Relaxed structures: Si0.15625Ge0.84375/Si0.96875Ge0.03125 on Si(001)

Each layer is strained to the substrate's lattice, and an alloy is one quasirandom cell.

A superlattice of the two layers (Ge41Si55), relaxed in r2SCAN:
96
Lattice="7.682 0 0 0 7.682 0 0 0 33.554" pbc="T T T"
Ge 3.846 0.005 0.704
Si 7.675 0.012 0.7
Ge 3.847 3.836 0.704
Ge 7.675 3.83 0.701
Ge 1.888 0.007 2.123
Ge 5.791 0.033 2.148
Ge 1.917 3.835 2.149
Ge 5.764 3.808 2.174
Ge 1.932 1.915 3.604
Si 5.75 1.914 3.604
Ge 1.905 5.768 3.579
Ge 5.776 5.767 3.579
Si 3.865 1.916 4.984
Ge 7.654 1.92 5.038
Ge 3.841 5.765 5.005
Ge -0.001 5.762 5.062
Ge 3.845 0.032 6.423
Si 7.679 0.005 6.448
Ge 3.845 3.809 6.422
Si 7.679 3.836 6.447
Ge 1.898 0.008 7.858
Ge 5.785 0.004 7.863
Ge 1.894 3.833 7.862
Ge 5.789 3.837 7.868
Ge 1.908 1.917 9.324
Ge 5.774 1.917 9.323
Ge 1.912 5.765 9.318
Ge 5.77 5.765 9.317
Ge -0.001 1.893 10.794
Ge 3.841 1.92 10.755
Ge 3.845 5.761 10.76
Ge 7.677 5.789 10.798
Ge 3.845 0.003 12.212
Si 7.676 0.007 12.223
Ge 3.846 3.837 12.212
Ge 7.677 3.834 12.223
Ge 1.895 0.006 13.635
Ge 5.785 0.033 13.659
Ge 1.924 3.836 13.66
Ge 5.758 3.808 13.684
Ge 1.943 1.915 15.114
Si 5.739 1.914 15.113
Ge 1.916 5.768 15.091
Ge 5.766 5.767 15.089
Si 3.867 1.914 16.515
Ge 7.653 1.92 16.527
Ge 3.843 5.767 16.538
Ge 7.68 5.762 16.554
Si 3.849 0.029 17.912
Si 7.676 0.007 17.939
Si 3.847 3.812 17.904
Si 7.678 3.834 17.94
Si 1.928 0.01 19.266
Si 5.755 0.005 19.285
Si 1.93 3.831 19.27
Si 5.753 3.836 19.281
Si 1.923 1.916 20.635
Si 5.76 1.921 20.644
Si 1.926 5.766 20.617
Si 5.757 5.761 20.636
Si 0.005 1.917 21.993
Si 3.837 1.917 21.996
Si 0.006 5.765 21.983
Si 3.835 5.765 21.99
Si 0.025 3.843 23.334
Si 3.816 3.842 23.337
Si 0.002 7.68 23.355
Si 3.84 7.681 23.358
Si 1.92 0 24.716
Si 1.92 3.841 24.715
Ge 5.763 3.842 24.716
Si 5.762 7.681 24.717
Si 1.921 1.92 26.075
Si 5.762 1.897 26.097
Si 1.921 5.762 26.075
Si 5.762 5.786 26.097
Si 0.005 1.917 27.442
Si 3.836 1.918 27.444
Si 0.005 5.765 27.441
Si 3.837 5.764 27.442
Si 0.001 3.842 28.796
Si 3.84 3.842 28.801
Si 0.006 7.681 28.802
Si 3.835 7.681 28.803
Si 1.917 3.844 30.161
Si 5.765 3.842 30.157
Si 1.92 7.679 30.164
Si 5.762 7.681 30.151
Si 1.917 1.919 31.515
Si 5.764 1.917 31.509
Si 1.915 5.763 31.529
Si 5.766 5.765 31.515
Si 3.842 1.92 32.854
Si 7.68 1.897 32.868
Si 3.848 5.762 32.865
Si 7.674 5.785 32.888
